Relaxed structures: Cmc21 Zn2PN3(100) on P42/mnm SnO2(100)

3 cells of Zn2PN3(100) on 5 of SnO2(100), with [001] along [010]; the film is strained by −1.8% and −3.4% in the plane and +2.0% along its normal. The learned potential PET-MAD placed the film on the substrate, for up to three pairs of terminations. DFT then relaxed up to 6 Å on each side of the interface, with the rest of the substrate held and the rest of the film rigid, and the same atoms of each slab alone.

The strained slab of Cmc21 Zn2PN3(100) alone (72 N, 24 P and 48 Zn atoms), relaxed in r2SCAN+rVV10:
144
Lattice="0 4.7519 0 -16.0241 0 0 0 0 30.24" pbc="T T F"
Zn -11.514 0.836 6.619
Zn -6.173 0.836 6.619
Zn -0.831 0.835 6.619
N -13.386 1.31 6.579
N -8.045 1.311 6.579
N -2.703 1.31 6.579
Zn -13.1 3.211 6.619
Zn -7.758 3.212 6.619
Zn -2.417 3.211 6.619
N -11.228 3.687 6.579
N -5.886 3.687 6.579
N -0.545 3.687 6.579
P -14.104 0.94 7.963
P -8.763 0.941 7.963
P -3.422 0.94 7.963
N -15.63 1.641 8.002
N -10.289 1.641 8.002
N -4.947 1.641 8.002
P -15.85 3.317 7.963
P -10.509 3.317 7.963
P -5.168 3.317 7.963
N -14.325 4.017 8.002
N -8.983 4.017 8.002
N -3.642 4.017 8.002
N -13.361 1.332 9.348
N -8.02 1.332 9.348
N -2.679 1.332 9.348
N -11.252 3.709 9.349
N -5.91 3.709 9.349
N -0.569 3.709 9.349
Zn -11.437 0.922 9.597
Zn -6.096 0.922 9.597
Zn -0.754 0.922 9.597
Zn -13.176 3.297 9.598
Zn -7.835 3.297 9.598
Zn -2.493 3.297 9.598
Zn -14.103 0.923 11.152
Zn -8.761 0.923 11.152
Zn -3.42 0.923 11.152
Zn -15.85 3.305 11.154
Zn -10.509 3.305 11.153
Zn -5.168 3.305 11.153
N -10.682 1.338 11.384
N -5.341 1.338 11.384
N 0 1.338 11.384
N -13.928 3.708 11.386
N -8.587 3.708 11.386
N -3.245 3.708 11.386
P -11.434 0.943 12.745
P -6.092 0.943 12.745
P -0.751 0.943 12.745
N -12.964 1.629 12.746
N -7.623 1.629 12.746
N -2.281 1.629 12.746
P -13.171 3.309 12.745
P -7.829 3.309 12.745
P -2.488 3.309 12.745
N -11.654 4.019 12.745
N -6.313 4.019 12.745
N -0.971 4.019 12.745
N -16.018 1.342 14.101
N -10.676 1.342 14.101
N -5.335 1.342 14.101
N -13.923 3.704 14.104
N -8.582 3.704 14.104
N -3.24 3.704 14.104
Zn -14.094 0.925 14.332
Zn -8.753 0.925 14.332
Zn -3.412 0.925 14.332
Zn -15.845 3.305 14.324
Zn -10.503 3.305 14.324
Zn -5.162 3.305 14.324
Zn -11.424 0.922 15.907
Zn -6.083 0.922 15.907
Zn -0.741 0.922 15.907
Zn -13.173 3.307 15.912
Zn -7.832 3.307 15.912
Zn -2.491 3.307 15.912
N -13.347 1.343 16.138
N -8.005 1.343 16.138
N -2.664 1.343 16.138
N -11.251 3.703 16.133
N -5.91 3.703 16.133
N -0.569 3.703 16.133
P -14.104 0.943 17.493
P -8.763 0.943 17.493
P -3.421 0.943 17.493
N -15.635 1.629 17.494
N -10.293 1.629 17.494
N -4.952 1.629 17.494
P -15.841 3.309 17.493
P -10.5 3.309 17.493
P -5.159 3.309 17.493
N -14.325 4.019 17.492
N -8.983 4.019 17.492
N -3.642 4.019 17.492
N -13.347 1.342 18.849
N -8.006 1.342 18.849
N -2.664 1.342 18.849
N -11.252 3.704 18.851
N -5.911 3.704 18.851
N -0.57 3.704 18.851
Zn -11.427 0.924 19.09
Zn -6.086 0.924 19.09
Zn -0.744 0.924 19.09
Zn -13.179 3.31 19.084
Zn -7.837 3.31 19.084
Zn -2.496 3.31 19.084
Zn -14.097 0.92 20.636
Zn -8.755 0.92 20.636
Zn -3.414 0.92 20.636
Zn -15.845 3.293 20.639
Zn -10.504 3.293 20.639
Zn -5.162 3.293 20.639
N -16.021 1.326 20.89
N -10.68 1.326 20.89
N -5.338 1.326 20.89
N -13.922 3.704 20.888
N -8.581 3.704 20.888
N -3.24 3.704 20.888
N -12.954 1.63 22.238
N -7.613 1.63 22.238
N -2.272 1.63 22.238
N -11.648 4.005 22.238
N -6.306 4.005 22.238
N -0.965 4.005 22.238
P -11.424 0.933 22.269
P -6.083 0.933 22.269
P -0.742 0.933 22.269
P -13.178 3.311 22.267
P -7.837 3.311 22.267
P -2.496 3.311 22.267
Zn -14.188 0.827 23.608
Zn -8.847 0.827 23.608
Zn -3.505 0.827 23.608
Zn -15.759 3.204 23.612
Zn -10.417 3.204 23.612
Zn -5.076 3.204 23.612
N -10.714 1.306 23.656
N -5.372 1.306 23.656
N -0.031 1.306 23.656
N -13.892 3.683 23.652
N -8.551 3.683 23.652
N -3.209 3.683 23.652
